Relaxed point defects in SiC (P63mc)

Each is one defect in a periodic cell, named by the atoms that it adds and removes. Nearby atoms may have rearranged, and its site needn't be the most stable one. Unless it was free, the lattice is the bulk crystal's, which may come from another functional.

Al in place of one Si atom (AlC114Si113, atomic moments summing to 0.6 μB), relaxed in r2SCAN:
228
Lattice="10.7748 7.9982 0 -1.5393 13.3303 0 3.0785 0 15.1064" pbc="T T T"
C -0.003 1.78 0.535
C 1.537 4.442 0.626
C 4.616 4.443 0.625
C -0.001 7.11 0.625
C 3.078 7.109 0.625
C 6.156 7.111 0.625
C 9.234 7.114 0.625
C 1.538 9.774 0.624
C 4.615 9.777 0.625
C 7.694 9.778 0.625
C -0.002 12.444 0.625
C 3.078 12.443 0.626
C 6.156 12.444 0.625
C 9.234 12.443 0.626
C 1.538 15.11 0.625
C 4.619 15.109 0.624
C 7.696 15.111 0.625
C 6.156 17.777 0.625
C 9.235 17.777 0.625
Si 1.531 4.444 2.517
Si 4.616 4.44 2.512
Si -0.001 7.111 2.512
Si 3.081 7.11 2.511
Si 6.156 7.111 2.512
Si 9.229 7.117 2.517
Si 1.542 9.772 2.511
Si 4.614 9.778 2.512
Si 7.696 9.769 2.517
Al 10.779 9.773 2.505
Si 0.013 12.447 2.518
Si 3.079 12.442 2.514
Si 6.16 12.441 2.513
Si 9.244 12.447 2.518
Si 1.541 15.095 2.518
Si 4.623 15.106 2.512
Si 7.695 15.113 2.512
Si 6.156 17.772 2.511
Si 9.237 17.78 2.512
C 3.077 3.555 3.141
C 1.543 6.233 3.142
C 4.615 6.219 3.141
C 7.686 6.212 3.142
C -0.001 8.89 3.141
C 3.077 8.885 3.141
C 6.139 8.888 3.141
C 1.546 11.54 3.142
C 4.617 11.555 3.141
C 7.694 11.557 3.142
C 3.094 14.221 3.141
C 6.161 14.221 3.141
C 9.227 14.236 3.142
C 4.617 16.885 3.141
C 7.695 16.891 3.141
C 9.234 19.555 3.14
C 1.61 0.849 3.173
C 9.157 8.849 3.175
C 10.77 11.64 3.175
Si 1.55 0.883 5.022
Si 3.076 3.552 5.025
Si 1.539 6.222 5.029
Si 4.618 6.22 5.028
Si 7.695 6.223 5.028
Si 0 8.889 5.028
Si 3.078 8.888 5.028
Si 6.155 8.887 5.028
Si 9.225 8.884 5.023
Si 1.541 11.554 5.028
Si 4.618 11.554 5.028
Si 7.699 11.553 5.027
Si 10.775 11.564 5.023
Si 3.08 14.217 5.028
Si 6.159 14.22 5.028
Si 9.236 14.222 5.029
Si 4.617 16.885 5.028
Si 7.696 16.889 5.028
Si 9.236 19.558 5.025
C 1.538 2.669 5.655
C 4.618 2.667 5.654
C 3.078 5.333 5.653
C 6.155 5.332 5.654
C 1.538 8.001 5.655
C 4.614 7.998 5.654
C 7.683 7.995 5.668
C 10.772 8.002 5.655
C -0.002 10.667 5.654
C 3.079 10.664 5.655
C 6.155 10.666 5.654
C 9.234 10.667 5.656
C 1.547 13.327 5.669
C 4.62 13.332 5.655
C 7.697 13.333 5.655
C 10.774 13.344 5.669
C 6.157 15.999 5.654
C 9.234 16.002 5.656
C 7.695 18.666 5.654
Si 1.539 2.667 7.544
Si 4.618 2.667 7.546
Si 3.078 5.334 7.546
Si 6.156 5.334 7.547
Si 1.538 8 7.548
Si 4.616 8.001 7.547
Si 10.773 8 7.544
Si 3.078 10.666 7.547
Si 6.156 10.666 7.546
Si 9.235 10.666 7.545
Si 4.618 13.332 7.547
Si 7.696 13.332 7.548
Si 6.156 15.997 7.547
Si 9.233 15.998 7.549
Si 7.694 18.664 7.546
Si 10.773 18.664 7.547
Si 7.691 7.999 7.551
Si 1.542 13.33 7.552
Si 10.774 13.336 7.552
C 3.079 3.557 8.176
C 6.157 3.557 8.178
C 1.541 6.224 8.181
C 4.617 6.224 8.178
C 7.695 6.22 8.181
C 3.078 8.889 8.18
C 6.154 8.89 8.182
C 9.233 8.888 8.179
C 12.314 8.888 8.178
C 1.538 11.551 8.181
C 4.618 11.554 8.179
C 7.696 11.554 8.179
C 10.774 11.555 8.179
C 3.081 14.221 8.18
C 6.158 14.22 8.179
C 9.234 14.222 8.183
C 7.695 16.886 8.179
C 10.774 16.886 8.18
C 9.233 19.552 8.177
Si 3.079 3.557 10.063
Si 6.156 3.556 10.065
Si 1.539 6.224 10.067
Si 4.617 6.224 10.065
Si 7.694 6.222 10.067
Si 3.077 8.889 10.067
Si 6.155 8.889 10.068
Si 9.233 8.888 10.065
Si 12.314 8.888 10.064
Si 1.538 11.555 10.066
Si 4.617 11.555 10.065
Si 7.695 11.555 10.066
Si 10.774 11.555 10.065
Si 3.079 14.22 10.066
Si 6.156 14.219 10.066
Si 9.234 14.22 10.068
Si 7.693 16.885 10.067
Si 10.773 16.887 10.067
Si 9.233 19.552 10.064
C 3.078 1.78 10.689
C 4.618 4.448 10.689
C 7.695 4.445 10.694
C 3.078 7.113 10.693
C 6.156 7.112 10.694
C 9.233 7.11 10.693
C 1.538 9.777 10.693
C 4.617 9.778 10.694
C 7.695 9.778 10.694
C 10.772 9.776 10.689
C 3.08 12.442 10.691
C 6.157 12.443 10.694
C 9.235 12.442 10.694
C 12.314 12.445 10.689
C 4.62 15.108 10.691
C 7.695 15.108 10.695
C 10.774 15.109 10.694
C 9.233 17.774 10.693
C 10.771 20.439 10.689
Si 3.077 1.779 12.58
Si 4.618 4.445 12.576
Si 7.695 4.444 12.582
Si 3.078 7.109 12.581
Si 6.156 7.109 12.581
Si 9.236 7.111 12.58
Si 1.538 9.777 12.581
Si 4.616 9.776 12.582
Si 7.694 9.776 12.581
Si 10.772 9.778 12.576
Si 3.077 12.442 12.578
Si 6.154 12.443 12.582
Si 9.235 12.443 12.582
Si 12.311 12.443 12.576
Si 4.618 15.109 12.578
Si 7.696 15.108 12.582
Si 10.774 15.109 12.581
Si 9.234 17.775 12.581
Si 10.774 20.44 12.576
C 4.626 2.671 13.19
C 3.079 5.332 13.205
C 6.158 5.333 13.206
C 9.235 5.333 13.207
C 4.618 7.998 13.207
C 7.696 7.998 13.207
C 10.774 7.999 13.204
C 3.079 10.663 13.206
C 6.156 10.665 13.207
C 9.233 10.665 13.206
C 12.305 10.67 13.19
C 1.538 13.322 13.19
C 4.617 13.331 13.206
C 7.696 13.33 13.207
C 10.774 13.332 13.206
C 6.158 15.997 13.206
C 9.236 15.997 13.207
C 12.314 15.997 13.206
C 10.774 18.662 13.206
Si 3.08 0.012 15.086
Si 4.609 2.659 15.086
Si 3.078 5.328 15.1
Si 6.154 5.328 15.1
Si 9.235 5.333 15.1
Si 4.618 7.997 15.099
Si 7.697 7.999 15.099
Si 10.777 8.002 15.1
Si 3.08 10.669 15.1
Si 6.156 10.666 15.1
Si 9.237 10.664 15.1
Si 12.323 10.66 15.087
Si 4.615 13.333 15.102
Si 7.696 13.331 15.1
Si 10.778 13.33 15.1
Si 6.155 15.994 15.1
Si 9.237 15.998 15.099
Si 12.315 15.999 15.099
Si 10.776 18.669 15.1

In in place of one Si atom (C54InSi53, charge -1), loosely relaxed in r2SCAN:
108
Lattice="9.2355 0 0 4.6178 7.9982 0 0 0 15.1064" pbc="T T T"
Si 4.625 2.658 -0.001
Si 7.718 2.684 0.012
Si 10.768 2.682 0.012
Si 6.186 5.328 0.014
Si 9.242 5.324 0.008
Si 12.297 5.326 0.012
Si 7.712 7.969 0.014
Si 10.769 7.966 0.013
C 3.079 1.771 0.622
C 6.167 1.77 0.621
C 4.622 4.443 0.623
C 7.696 4.439 0.63
C 10.782 4.439 0.629
C 9.239 7.11 0.63
C 9.245 1.972 0.705
C 6.314 7.013 0.706
C 12.158 7.002 0.706
Si 3.076 1.777 2.508
Si 6.161 1.777 2.507
Si 9.237 1.81 2.527
Si 4.618 4.449 2.507
Si 7.701 4.449 2.518
Si 10.77 4.448 2.517
Si 6.18 7.097 2.525
Si 9.236 7.105 2.519
Si 12.29 7.095 2.526
C 1.537 0.893 3.144
C 4.616 0.894 3.141
C 7.695 0.893 3.144
C 3.077 3.559 3.141
C 6.155 3.559 3.141
C 4.616 6.225 3.145
C 9.233 3.576 3.178
C 7.707 6.219 3.176
C 10.76 6.219 3.178
Si 1.536 0.898 5.024
Si 4.613 0.897 5.025
Si 7.691 0.898 5.024
Si 3.073 3.564 5.025
Si 6.153 3.564 5.025
Si 9.231 3.575 5.04
Si 4.613 6.228 5.025
Si 7.7 6.225 5.039
Si 10.761 6.224 5.04
C 3.073 0.013 5.658
C 6.149 0.013 5.658
C 9.229 0.012 5.655
C 4.611 2.679 5.656
C 7.689 2.68 5.658
C 10.768 2.68 5.658
C 6.15 5.344 5.658
C 9.228 5.345 5.677
C 12.306 5.344 5.658
Si 3.076 0.008 7.545
Si 6.152 0.008 7.545
Si 9.232 0.008 7.544
Si 4.614 2.674 7.548
Si 7.692 2.675 7.545
Si 10.772 2.675 7.546
Si 6.154 5.339 7.546
Si 9.231 5.341 7.544
Si 12.31 5.339 7.546
C 1.539 0.895 8.174
C 4.616 0.893 8.183
C 7.693 0.895 8.173
C 3.077 3.559 8.183
C 6.155 3.559 8.183
C 9.233 3.566 8.171
C 4.616 6.224 8.174
C 7.7 6.223 8.172
C 10.767 6.223 8.171
Si 1.54 0.889 10.06
Si 4.619 0.888 10.073
Si 7.698 0.889 10.059
Si 3.079 3.555 10.073
Si 6.159 3.555 10.073
Si 9.237 3.561 10.053
Si 4.619 6.222 10.061
Si 7.702 6.218 10.054
Si 10.771 6.218 10.053
C 3.081 1.773 10.697
C 6.162 1.773 10.697
C 9.239 1.797 10.656
C 4.622 4.442 10.697
C 7.702 4.442 10.691
C 10.776 4.442 10.691
C 6.178 7.096 10.658
C 9.239 7.103 10.692
C 12.299 7.096 10.657
Si 9.243 1.771 12.54
Si 6.162 7.103 12.543
Si 12.321 7.102 12.541
Si 3.08 1.767 12.594
Si 6.168 1.767 12.595
Si 4.624 4.442 12.594
Si 7.702 4.437 12.589
Si 10.781 4.437 12.588
Si 9.241 7.102 12.589
C 4.626 7.988 12.979
C 1.542 2.655 13.209
C 4.627 2.655 13.208
C 7.712 2.654 13.21
C 3.086 5.327 13.209
C 6.168 5.328 13.211
C 9.244 5.321 13.211
C 7.7 7.982 13.211
C 10.789 7.982 13.211
In 9.235 0.003 15.091

In in place of one Si atom (C54InSi53, charge +1), loosely relaxed in r2SCAN:
108
Lattice="9.2355 0 0 4.6178 7.9982 0 0 0 15.1064" pbc="T T T"
C 3.081 1.779 0.627
C 6.165 1.778 0.625
C 4.622 4.44 0.628
C 7.714 4.437 0.641
C 10.776 4.44 0.636
C 9.247 7.087 0.648
C 9.253 1.967 0.715
C 6.376 6.972 0.737
C 12.138 6.976 0.726
Si 3.078 1.782 2.52
Si 6.159 1.779 2.519
Si 9.234 1.812 2.548
Si 4.617 4.446 2.518
Si 7.7 4.445 2.534
Si 10.767 4.45 2.527
Si 9.238 7.116 2.547
Si 6.176 7.106 2.573
Si 12.289 7.104 2.563
C 1.54 0.897 3.149
C 4.616 0.898 3.144
C 7.694 0.896 3.147
C 3.075 3.562 3.143
C 6.154 3.559 3.143
C 9.234 3.575 3.185
C 4.615 6.22 3.15
C 7.717 6.212 3.184
C 10.754 6.214 3.186
Si 1.534 0.901 5.043
Si 4.612 0.9 5.038
Si 7.69 0.9 5.04
Si 3.071 3.566 5.037
Si 6.151 3.564 5.037
Si 4.611 6.229 5.047
Si 9.229 3.575 5.056
Si 7.698 6.227 5.064
Si 10.761 6.227 5.061
C 3.072 0.015 5.659
C 6.147 0.015 5.659
C 9.228 0.014 5.657
C 4.609 2.68 5.655
C 7.686 2.68 5.659
C 10.768 2.681 5.66
C 6.149 5.343 5.66
C 9.227 5.345 5.68
C 12.305 5.343 5.66
Si 3.075 0.01 7.55
Si 6.151 0.01 7.549
Si 9.231 0.009 7.549
Si 7.689 2.674 7.549
Si 4.612 2.674 7.55
Si 10.771 2.675 7.551
Si 6.152 5.339 7.551
Si 9.23 5.339 7.552
Si 12.309 5.339 7.551
C 1.538 0.894 8.173
C 4.615 0.894 8.18
C 7.693 0.895 8.173
C 3.076 3.56 8.181
C 6.153 3.56 8.179
C 9.232 3.564 8.17
C 4.615 6.224 8.173
C 7.697 6.224 8.17
C 10.767 6.223 8.17
Si 9.237 3.56 10.046
Si 7.703 6.217 10.047
Si 10.771 6.217 10.045
Si 1.54 0.89 10.053
Si 4.619 0.889 10.063
Si 7.698 0.888 10.053
Si 3.078 3.555 10.064
Si 6.158 3.554 10.063
Si 4.617 6.219 10.053
C 3.081 1.774 10.692
C 6.161 1.774 10.69
C 9.238 1.794 10.656
C 4.621 4.441 10.692
C 7.701 4.441 10.687
C 10.775 4.442 10.688
C 6.175 7.097 10.658
C 9.238 7.105 10.687
C 12.3 7.096 10.656
Si 9.248 1.776 12.526
Si 6.168 7.093 12.524
Si 12.321 7.089 12.523
Si 3.083 1.775 12.572
Si 6.169 1.771 12.569
Si 4.624 4.435 12.573
Si 7.709 4.433 12.568
Si 10.782 4.434 12.57
Si 9.245 7.096 12.566
C 4.624 7.987 13.002
C 1.544 2.655 13.208
C 4.629 2.654 13.204
C 7.712 2.653 13.205
C 3.086 5.324 13.205
C 6.168 5.324 13.204
C 9.245 5.322 13.206
C 7.701 7.987 13.201
C 10.789 7.986 13.201
Si 3.102 0.025 15.075
Si 6.152 0.017 15.078
In 9.228 0.013 15.078
Si 4.623 2.662 15.089
Si 7.704 2.675 15.095
Si 10.769 2.691 15.103
Si 6.17 5.294 15.083
Si 9.246 5.317 15.09
Si 12.292 5.306 15.093

In in place of one Si atom (C54InSi53, atomic moments summing to 0.6 μB), loosely relaxed in r2SCAN:
108
Lattice="9.2355 0 0 4.6178 7.9982 0 0 0 15.1064" pbc="T T T"
Si 7.711 2.68 0.001
Si 10.768 2.688 0.003
Si 9.244 5.317 -0.001
Si 12.293 5.311 -0.001
C 3.079 1.779 0.624
C 6.165 1.775 0.623
C 4.618 4.441 0.626
C 7.702 4.441 0.637
C 10.778 4.439 0.633
C 9.238 7.098 0.642
C 9.25 1.968 0.71
C 6.355 6.984 0.727
C 12.15 6.987 0.72
Si 3.078 1.779 2.515
Si 6.16 1.778 2.515
Si 9.235 1.811 2.539
Si 4.617 4.445 2.515
Si 7.702 4.445 2.53
Si 10.767 4.449 2.524
Si 9.237 7.107 2.539
Si 6.175 7.101 2.564
Si 12.289 7.097 2.551
C 1.538 0.897 3.147
C 4.616 0.895 3.141
C 7.694 0.894 3.146
C 3.074 3.561 3.139
C 6.155 3.559 3.14
C 4.613 6.221 3.15
C 9.233 3.574 3.181
C 7.709 6.216 3.18
C 10.758 6.217 3.183
Si 1.535 0.9 5.036
Si 4.613 0.898 5.031
Si 7.69 0.899 5.033
Si 3.072 3.564 5.029
Si 6.153 3.564 5.03
Si 9.23 3.575 5.048
Si 4.612 6.227 5.04
Si 7.7 6.225 5.054
Si 10.76 6.224 5.052
C 3.072 0.014 5.658
C 6.148 0.014 5.658
C 9.228 0.013 5.656
C 4.61 2.68 5.653
C 7.688 2.681 5.658
C 10.768 2.681 5.658
C 6.15 5.343 5.66
C 9.227 5.345 5.68
C 12.305 5.343 5.659
Si 3.076 0.009 7.548
Si 6.152 0.009 7.547
Si 9.232 0.008 7.546
Si 4.614 2.674 7.546
Si 7.691 2.675 7.547
Si 10.772 2.675 7.547
Si 6.153 5.339 7.549
Si 9.231 5.34 7.55
Si 12.31 5.339 7.548
C 1.539 0.895 8.173
C 4.616 0.895 8.18
C 7.693 0.895 8.173
C 3.078 3.559 8.18
C 6.154 3.559 8.18
C 9.233 3.565 8.17
C 4.616 6.224 8.174
C 7.699 6.224 8.172
C 10.768 6.224 8.171
Si 9.238 3.561 10.049
Si 10.772 6.218 10.05
Si 1.541 0.889 10.055
Si 4.62 0.888 10.067
Si 7.699 0.889 10.056
Si 3.079 3.556 10.066
Si 6.16 3.556 10.067
Si 4.62 6.22 10.056
Si 7.704 6.217 10.05
C 3.082 1.774 10.692
C 6.162 1.774 10.692
C 9.24 1.795 10.655
C 4.622 4.441 10.694
C 7.703 4.441 10.691
C 10.777 4.442 10.69
C 6.179 7.096 10.656
C 9.24 7.104 10.691
C 12.301 7.096 10.657
Si 9.245 1.775 12.531
Si 6.166 7.098 12.53
Si 12.321 7.096 12.532
Si 3.08 1.775 12.58
Si 6.169 1.772 12.58
Si 4.622 4.44 12.582
Si 7.706 4.436 12.579
Si 10.78 4.437 12.578
Si 9.244 7.099 12.578
C 4.63 7.987 12.989
C 1.543 2.656 13.208
C 4.628 2.655 13.205
C 7.713 2.654 13.208
C 3.085 5.326 13.208
C 6.167 5.326 13.205
C 9.244 5.322 13.213
C 7.701 7.987 13.202
C 10.79 7.985 13.205
Si 3.102 0.011 15.088
In 9.222 0.016 15.078
Si 4.624 2.66 15.096
Si 6.173 5.299 15.097
Si 10.768 7.995 15.096

Ti in place of one Si atom (C54Si53Ti, charge +2), relaxed in r2SCAN:
108
Lattice="9.2355 0 0 4.6178 7.9982 0 0 0 15.1064" pbc="T T T"
Si 7.695 2.668 0
Si 10.777 2.674 0.001
Si 12.304 5.32 -0.002
C 3.079 1.778 0.627
C 6.153 1.78 0.628
C 4.619 4.446 0.627
C 7.702 4.437 0.633
C 10.777 4.439 0.633
C 9.24 7.107 0.632
C 9.231 1.865 0.67
C 6.262 7.055 0.67
C 12.22 7.066 0.671
Si 3.07 1.784 2.51
Si 6.147 1.786 2.51
Si 9.225 1.793 2.527
Si 4.61 4.454 2.51
Si 7.691 4.452 2.515
Si 10.765 4.452 2.514
Si 6.162 7.112 2.533
Si 9.229 7.115 2.515
Si 12.296 7.115 2.53
C 4.61 0.895 3.145
C 3.073 3.561 3.145
C 6.15 3.562 3.146
C 4.611 6.229 3.149
C 1.533 0.896 3.15
C 7.685 0.898 3.153
C 9.23 3.567 3.163
C 7.699 6.221 3.166
C 10.761 6.221 3.163
Si 1.519 0.909 5.029
Si 4.596 0.909 5.025
Si 7.673 0.91 5.029
Si 3.058 3.576 5.024
Si 6.136 3.576 5.025
Si 9.215 3.579 5.034
Si 4.598 6.24 5.029
Si 7.679 6.238 5.037
Si 10.751 6.238 5.035
C 3.062 0.018 5.663
C 6.137 0.017 5.662
C 9.217 0.018 5.661
C 4.601 2.683 5.661
C 7.677 2.684 5.663
C 10.76 2.683 5.662
C 6.139 5.349 5.663
C 9.219 5.347 5.671
C 12.297 5.348 5.662
Si 3.071 0.004 7.548
Si 6.148 0.004 7.547
Si 9.228 0.004 7.547
Si 4.61 2.67 7.547
Si 7.688 2.67 7.547
Si 10.768 2.67 7.547
Si 6.149 5.335 7.548
Si 9.228 5.335 7.547
Si 12.307 5.335 7.547
C 1.529 0.898 8.183
C 4.607 0.897 8.186
C 7.685 0.897 8.182
C 3.068 3.563 8.186
C 6.146 3.563 8.185
C 9.225 3.564 8.181
C 4.607 6.229 8.182
C 7.687 6.228 8.182
C 10.762 6.228 8.18
Si 1.541 0.884 10.066
Si 4.619 0.884 10.07
Si 7.697 0.885 10.065
Si 3.08 3.55 10.07
Si 6.158 3.551 10.07
Si 9.236 3.554 10.062
Si 4.62 6.216 10.065
Si 7.702 6.214 10.064
Si 10.773 6.215 10.062
C 3.077 1.777 10.7
C 6.156 1.777 10.699
C 9.235 1.785 10.683
C 4.617 4.444 10.7
C 7.697 4.443 10.696
C 10.773 4.443 10.697
C 6.164 7.104 10.684
C 9.235 7.107 10.696
C 12.305 7.103 10.681
Si 3.09 1.766 12.587
Si 6.168 1.766 12.586
Si 9.247 1.776 12.568
Si 4.629 4.431 12.586
Si 7.71 4.43 12.583
Si 10.785 4.431 12.583
Si 6.182 7.092 12.568
Si 9.249 7.098 12.583
Si 12.315 7.093 12.566
C 4.63 7.984 13.097
C 1.547 2.656 13.212
C 4.627 2.656 13.213
C 7.707 2.655 13.212
C 3.085 5.322 13.21
C 6.17 5.32 13.209
C 9.245 5.322 13.212
C 7.71 7.986 13.208
C 10.785 7.987 13.21
Si 6.149 0 15.103
Si 4.618 2.666 15.103
Si 6.173 5.314 15.102
Si 9.241 5.328 15.105
Ti 4.633 7.975 15.094
Si 7.718 7.997 15.101

Ti in place of one Si atom (C54Si53Ti, charge -2), relaxed in r2SCAN:
108
Lattice="9.2355 0 0 4.6178 7.9982 0 0 0 15.1064" pbc="T T T"
Si 1.562 2.666 0.005
Si 7.677 2.668 0.012
Si 9.239 5.321 -0.001
C 3.084 1.763 0.64
C 6.152 1.764 0.642
C 9.236 1.771 0.612
C 4.62 4.435 0.622
C 7.697 4.444 0.643
C 10.776 4.443 0.64
C 6.165 7.1 0.636
C 9.237 7.103 0.632
C 12.31 7.1 0.635
Si 3.08 1.784 2.518
Si 6.154 1.783 2.519
Si 9.235 1.787 2.506
Si 4.617 4.452 2.509
Si 7.698 4.457 2.519
Si 10.774 4.455 2.518
Si 6.159 7.117 2.516
Si 9.237 7.118 2.515
Si 12.311 7.117 2.516
C 1.536 0.905 3.139
C 7.696 0.904 3.141
C 3.078 3.57 3.143
C 6.155 3.57 3.144
C 9.234 3.569 3.143
C 4.616 6.235 3.141
C 7.695 6.238 3.149
C 10.773 6.236 3.148
C 4.615 0.902 3.151
Si 1.533 0.911 5.028
Si 4.611 0.91 5.032
Si 7.692 0.91 5.029
Si 3.074 3.577 5.031
Si 6.15 3.578 5.032
Si 9.231 3.577 5.029
Si 4.612 6.242 5.031
Si 7.69 6.244 5.032
Si 10.77 6.242 5.031
C 6.148 0.026 5.649
C 9.227 5.359 5.65
C 3.07 0.026 5.652
C 9.227 0.026 5.655
C 4.609 2.692 5.66
C 7.688 2.693 5.652
C 10.767 2.693 5.654
C 6.149 5.359 5.66
C 12.306 5.358 5.661
Si 3.082 0.009 7.546
Si 6.145 0.011 7.543
Si 7.69 2.679 7.548
Si 9.229 5.349 7.543
Si 9.229 0.014 7.555
Si 4.615 2.675 7.558
Si 10.769 2.679 7.552
Si 6.156 5.344 7.558
Si 12.307 5.345 7.56
C 1.547 0.89 8.157
C 4.615 0.892 8.178
C 7.68 0.892 8.162
C 3.074 3.559 8.178
C 6.155 3.56 8.179
C 9.231 3.574 8.167
C 4.615 6.227 8.178
C 7.696 6.229 8.177
C 10.768 6.23 8.178
Si 1.539 0.872 10.047
Si 4.617 0.884 10.066
Si 7.706 0.868 10.057
Si 3.08 3.547 10.069
Si 6.158 3.548 10.069
Si 9.244 3.541 10.069
Si 4.619 6.212 10.07
Si 7.692 6.211 10.066
Si 10.786 6.207 10.07
C 9.242 1.748 10.56
C 3.08 1.76 10.691
C 6.165 1.76 10.69
C 4.623 4.429 10.696
C 7.703 4.428 10.691
C 10.78 4.43 10.693
C 6.165 7.092 10.689
C 9.241 7.093 10.689
C 12.316 7.09 10.689
Si 3.089 1.757 12.578
Si 6.158 1.753 12.578
Ti 9.231 1.782 12.587
Si 4.623 4.431 12.581
Si 7.707 4.427 12.579
Si 10.78 4.424 12.58
Si 6.16 7.084 12.574
Si 9.244 7.086 12.58
Si 12.325 7.085 12.575
C 4.625 2.637 13.204
C 3.081 5.311 13.199
C 6.173 5.312 13.198
C 9.244 5.312 13.216
C 7.708 7.97 13.204
C 10.782 7.971 13.208
C 1.662 2.705 13.268
C 7.586 2.711 13.273
C 4.63 7.851 13.253
Si 4.622 2.649 15.096
Si 3.081 5.321 15.089
Si 6.165 5.322 15.09
Si 4.622 7.966 15.1
Si 7.702 7.984 15.098
Si 10.778 7.986 15.102

Ti in place of one Si atom (C54Si53Ti, charge -1, atomic moments summing to 0.4 μB), loosely relaxed in r2SCAN:
108
Lattice="9.2355 0 0 4.6178 7.9982 0 0 0 15.1064" pbc="T T T"
Si 1.565 2.667 0.005
Si 7.676 2.671 0.012
C 3.086 1.766 0.642
C 6.151 1.767 0.643
C 9.236 1.774 0.611
C 4.62 4.439 0.624
C 7.699 4.447 0.642
C 10.777 4.444 0.638
C 6.165 7.103 0.637
C 9.238 7.104 0.632
C 12.313 7.102 0.635
Si 3.08 1.778 2.52
Si 6.153 1.778 2.521
Si 9.235 1.78 2.507
Si 4.617 4.446 2.511
Si 10.775 4.449 2.517
Si 7.695 4.45 2.52
Si 6.159 7.112 2.517
Si 9.235 7.113 2.517
Si 12.312 7.111 2.516
C 1.535 0.896 3.142
C 7.695 0.896 3.141
C 3.077 3.562 3.144
C 6.154 3.562 3.145
C 9.233 3.561 3.14
C 4.615 6.227 3.143
C 7.694 6.229 3.148
C 10.772 6.228 3.146
C 4.615 0.895 3.15
Si 1.533 0.902 5.032
Si 4.612 0.901 5.033
Si 7.691 0.902 5.03
Si 3.074 3.568 5.034
Si 6.151 3.568 5.033
Si 9.23 3.569 5.03
Si 4.612 6.233 5.033
Si 7.691 6.235 5.032
Si 10.77 6.234 5.031
C 6.148 0.017 5.65
C 9.228 5.351 5.649
C 3.071 0.017 5.651
C 9.227 0.017 5.654
C 4.61 2.683 5.658
C 7.689 2.684 5.652
C 10.766 2.685 5.653
C 6.149 5.35 5.657
C 12.306 5.35 5.658
Si 3.078 0.007 7.544
Si 6.148 0.009 7.543
Si 7.691 2.677 7.548
Si 9.23 5.345 7.543
Si 9.23 0.01 7.553
Si 4.614 2.673 7.555
Si 10.77 2.676 7.551
Si 6.155 5.341 7.555
Si 12.309 5.341 7.557
C 1.546 0.89 8.158
C 4.615 0.891 8.176
C 7.683 0.89 8.162
C 3.076 3.558 8.178
C 6.155 3.559 8.178
C 9.232 3.572 8.165
C 4.616 6.226 8.178
C 7.696 6.227 8.175
C 10.77 6.228 8.175
Si 1.538 0.878 10.048
Si 4.618 0.885 10.064
Si 7.706 0.874 10.056
Si 6.159 3.55 10.068
Si 9.244 3.546 10.065
Si 3.079 3.55 10.068
Si 4.619 6.216 10.069
Si 7.695 6.216 10.064
Si 10.783 6.212 10.066
C 9.242 1.757 10.575
C 3.081 1.764 10.69
C 6.164 1.764 10.688
C 4.623 4.433 10.694
C 7.702 4.434 10.688
C 10.781 4.436 10.69
C 6.164 7.098 10.69
C 9.241 7.098 10.69
C 12.316 7.095 10.69
Si 3.094 1.764 12.579
Si 6.152 1.76 12.575
Ti 9.223 1.805 12.609
Si 4.623 4.438 12.582
Si 7.702 4.44 12.575
Si 10.783 4.435 12.577
Si 6.161 7.091 12.578
Si 9.244 7.095 12.58
Si 12.326 7.092 12.576
C 4.625 2.648 13.206
C 3.081 5.321 13.201
C 6.172 5.321 13.203
C 9.244 5.318 13.213
C 7.708 7.979 13.207
C 10.783 7.98 13.209
C 1.666 2.712 13.264
C 7.578 2.722 13.27
C 4.631 7.867 13.25
Si 4.621 2.654 15.097
Si 3.082 5.325 15.09
Si 6.164 5.326 15.093
Si 9.24 5.324 15.102
Si 4.624 7.97 15.1
Si 7.702 7.989 15.099
Si 10.78 7.989 15.1
